Relaxed structures: Fm-3m KCl(110) on Pnnm FeSe2(101)

4 cells of KCl(110) on 3 of FeSe2(101), with [001] along [10-1]; the film is strained by −2.4% and −4.5% in the plane and +2.3% along its normal. The learned potential PET-MAD placed the film on the substrate, for up to three pairs of terminations. DFT then relaxed up to 6 Å on each side of the interface, with the rest of the substrate held and the rest of the film rigid, and the same atoms of each slab alone.

The interface (36 Cl, 48 Fe, 36 K and 96 Se atoms), relaxed in r2SCAN+rVV10:
216
Lattice="0 5.9593 0 -17.2348 0 0 0 0 56" pbc="T T F"
Se -15.129 2.134 6.996
Se -9.384 2.134 6.996
Se -3.639 2.134 6.996
Se -16.48 5.115 6.994
Se -10.735 5.115 6.994
Se -4.99 5.115 6.994
Fe -14.444 0.012 7.72
Fe -8.699 0.012 7.72
Fe -2.954 0.012 7.72
Fe -17.157 2.991 7.718
Fe -11.412 2.991 7.718
Fe -5.667 2.991 7.718
Se -12.255 0.79 8.095
Se -6.51 0.79 8.095
Se -0.765 0.79 8.095
Se -13.603 3.77 8.093
Se -7.859 3.77 8.093
Se -2.114 3.77 8.093
Se -15.124 0.094 9.844
Se -9.379 0.094 9.844
Se -3.634 0.094 9.844
Se -16.477 3.074 9.843
Se -10.732 3.074 9.843
Se -4.987 3.074 9.843
Fe -11.488 0.926 10.405
Fe -5.743 0.926 10.405
Fe 0.002 0.926 10.405
Fe -14.365 3.907 10.405
Fe -8.62 3.907 10.405
Fe -2.875 3.907 10.405
Se -13.606 1.742 11.018
Se -7.861 1.742 11.018
Se -2.116 1.742 11.018
Se -12.249 4.72 11.019
Se -6.504 4.72 11.019
Se -0.759 4.72 11.019
Se -16.485 0.949 12.653
Se -10.74 0.949 12.653
Se -4.995 0.949 12.653
Se -15.113 3.929 12.653
Se -9.368 3.929 12.653
Se -3.623 3.929 12.653
Fe -14.362 1.764 13.263
Fe -8.617 1.764 13.263
Fe -2.873 1.764 13.263
Fe -11.49 4.744 13.263
Fe -5.745 4.744 13.263
Fe 0 4.744 13.263
Se -12.24 2.579 13.873
Se -6.495 2.579 13.873
Se -0.75 2.579 13.873
Se -13.612 5.559 13.873
Se -7.867 5.559 13.873
Se -2.122 5.559 13.873
Se -15.113 1.788 15.512
Se -9.368 1.788 15.512
Se -3.623 1.788 15.512
Se -16.485 4.768 15.512
Se -10.74 4.768 15.512
Se -4.995 4.768 15.512
Fe -11.49 2.603 16.122
Fe -5.745 2.603 16.122
Fe 0 2.603 16.122
Fe -14.362 5.583 16.122
Fe -8.617 5.583 16.122
Fe -2.873 5.583 16.122
Se -12.24 0.439 16.732
Se -6.495 0.439 16.732
Se -0.75 0.439 16.732
Se -13.612 3.418 16.732
Se -7.867 3.418 16.732
Se -2.122 3.418 16.732
Se -16.485 2.627 18.371
Se -10.74 2.627 18.371
Se -4.995 2.627 18.371
Se -15.113 5.607 18.371
Se -9.368 5.607 18.371
Se -3.623 5.607 18.371
Fe -11.49 0.463 18.981
Fe -5.745 0.463 18.981
Fe 0 0.463 18.981
Fe -14.362 3.442 18.981
Fe -8.617 3.442 18.981
Fe -2.873 3.442 18.981
Se -13.612 1.278 19.591
Se -7.867 1.278 19.591
Se -2.122 1.278 19.591
Se -12.24 4.257 19.591
Se -6.495 4.257 19.591
Se -0.75 4.257 19.591
Se -16.485 0.487 21.23
Se -10.74 0.487 21.23
Se -4.995 0.487 21.23
Se -15.113 3.466 21.23
Se -9.368 3.466 21.23
Se -3.623 3.466 21.23
Fe -14.362 1.302 21.84
Fe -8.617 1.302 21.84
Fe -2.873 1.302 21.84
Fe -11.49 4.281 21.84
Fe -5.745 4.281 21.84
Fe 0 4.281 21.84
Se -12.24 2.117 22.45
Se -6.495 2.117 22.45
Se -0.75 2.117 22.45
Se -13.612 5.096 22.45
Se -7.867 5.096 22.45
Se -2.122 5.096 22.45
Se -15.119 1.325 24.084
Se -9.37 1.323 24.084
Se -3.634 1.325 24.085
Se -16.477 4.306 24.087
Se -10.726 4.305 24.089
Se -4.997 4.314 24.105
Fe -11.493 2.132 24.685
Fe -5.746 2.137 24.695
Fe -0.003 2.132 24.681
Fe -14.356 5.115 24.692
Fe -8.607 5.117 24.701
Fe -2.871 5.118 24.698
Se -12.249 0.003 25.273
Se -0.765 0.009 25.268
Se -13.592 2.989 25.259
Se -7.85 2.983 25.256
Se -2.112 2.986 25.254
Se -6.492 5.958 25.341
Se -10.73 2.246 26.996
Se -4.994 2.228 26.997
Se -16.466 2.253 26.992
Se -15.131 5.232 27.016
Se -9.383 5.223 27.01
Se -3.64 5.219 27.024
Fe -11.559 0.045 27.408
Fe -0.069 0.057 27.393
Fe -14.287 3.045 27.373
Fe -8.561 3.019 27.359
Fe -2.804 3.03 27.369
Fe -5.799 0.038 27.562
Se -13.583 0.966 28.062
Se -7.893 0.951 28.109
Se -2.101 0.958 28.07
Se -12.261 3.92 28.12
Se -6.569 3.858 28.124
Se -0.781 3.925 28.066
Cl -5.149 0.15 29.98
K -9.611 2.35 30.842
K -5.105 3.016 30.876
Cl -9.676 5.321 30.943
K -0.811 2.474 31.089
K -13.838 2.091 31.215
Cl -13.985 5.053 31.166
Cl -0.926 5.466 31.256
Cl -7.296 2.557 33.032
K -7.495 5.54 33.045
Cl -3.136 2.616 33.182
K -11.72 5.242 33.199
K -3.09 5.603 33.241
Cl -11.599 2.264 33.252
K -16.019 5.299 33.349
Cl -16.004 2.317 33.358
K -9.486 2.426 35.449
Cl -9.499 5.404 35.45
Cl -5.306 5.491 35.383
K -13.807 2.375 35.503
K -5.263 2.511 35.46
K -0.949 2.455 35.496
Cl -13.824 5.355 35.532
Cl -0.989 5.434 35.53
Cl -16.006 2.442 37.732
Cl -11.697 2.442 37.732
Cl -7.389 2.442 37.732
Cl -3.08 2.442 37.732
K -16.006 5.421 37.732
K -11.697 5.421 37.732
K -7.389 5.421 37.732
K -3.08 5.421 37.732
K -13.852 2.442 39.989
K -9.543 2.442 39.989
K -5.234 2.442 39.989
K -0.926 2.442 39.989
Cl -13.852 5.421 39.989
Cl -9.543 5.421 39.989
Cl -5.234 5.421 39.989
Cl -0.926 5.421 39.989
Cl -16.006 2.442 42.246
Cl -11.697 2.442 42.246
Cl -7.389 2.442 42.246
Cl -3.08 2.442 42.246
K -16.006 5.421 42.246
K -11.697 5.421 42.246
K -7.389 5.421 42.246
K -3.08 5.421 42.246
K -13.852 2.442 44.503
K -9.543 2.442 44.503
K -5.234 2.442 44.503
K -0.926 2.442 44.503
Cl -13.852 5.421 44.503
Cl -9.543 5.421 44.503
Cl -5.234 5.421 44.503
Cl -0.926 5.421 44.503
Cl -16.01 2.447 46.775
Cl -11.702 2.447 46.775
Cl -7.393 2.447 46.775
Cl -3.084 2.447 46.775
K -15.999 5.424 46.783
K -11.69 5.424 46.783
K -7.381 5.424 46.783
K -3.073 5.424 46.783
K -13.857 2.441 48.933
K -9.549 2.441 48.933
K -5.24 2.441 48.933
K -0.931 2.441 48.933
Cl -13.841 5.421 48.988
Cl -9.533 5.421 48.988
Cl -5.224 5.421 48.988
Cl -0.915 5.421 48.988

The strained slab of Fm-3m KCl(110) alone (36 Cl and 36 K atoms), relaxed in r2SCAN+rVV10:
72
Lattice="0 5.9593 0 -17.2348 0 0 0 0 32" pbc="T T F"
Cl -13.833 5.363 6.997
Cl -9.524 5.429 7.003
Cl -5.218 5.404 7.005
Cl -0.904 5.408 7.003
K -13.843 2.38 7.077
K -5.233 2.417 7.079
K -0.911 2.429 7.083
K -9.531 2.451 7.083
Cl -15.992 2.408 9.245
Cl -11.685 2.429 9.242
Cl -7.379 2.438 9.248
Cl -3.07 2.426 9.242
K -15.986 5.388 9.203
K -11.684 5.407 9.198
K -7.374 5.419 9.202
K -3.067 5.405 9.198
K -13.834 2.42 11.512
K -9.529 2.426 11.514
K -5.224 2.43 11.512
K -0.913 2.418 11.512
Cl -13.836 5.399 11.487
Cl -9.529 5.406 11.489
Cl -5.219 5.412 11.488
Cl -0.912 5.4 11.487
Cl -15.992 2.424 13.746
Cl -11.684 2.424 13.746
Cl -7.375 2.424 13.746
Cl -3.066 2.424 13.746
K -15.992 5.404 13.746
K -11.684 5.404 13.746
K -7.375 5.404 13.746
K -3.066 5.404 13.746
K -13.838 2.424 16.003
K -9.529 2.424 16.003
K -5.22 2.424 16.003
K -0.912 2.424 16.003
Cl -13.838 5.404 16.003
Cl -9.529 5.404 16.003
Cl -5.22 5.404 16.003
Cl -0.912 5.404 16.003
Cl -15.992 2.424 18.261
Cl -11.684 2.424 18.261
Cl -7.375 2.424 18.261
Cl -3.066 2.424 18.261
K -15.992 5.404 18.261
K -11.684 5.404 18.261
K -7.375 5.404 18.261
K -3.066 5.404 18.261
K -13.838 2.424 20.518
K -9.529 2.424 20.518
K -5.22 2.424 20.518
K -0.912 2.424 20.518
Cl -13.838 5.404 20.518
Cl -9.529 5.404 20.518
Cl -5.22 5.404 20.518
Cl -0.912 5.404 20.518
Cl -15.997 2.43 22.79
Cl -11.688 2.43 22.79
Cl -7.379 2.43 22.79
Cl -3.071 2.43 22.79
K -15.985 5.407 22.798
K -11.676 5.407 22.798
K -7.367 5.407 22.798
K -3.059 5.407 22.798
K -13.844 2.423 24.948
K -9.535 2.423 24.948
K -5.226 2.423 24.948
K -0.917 2.423 24.948
Cl -13.828 5.404 25.003
Cl -9.519 5.404 25.003
Cl -5.21 5.404 25.003
Cl -0.901 5.404 25.003
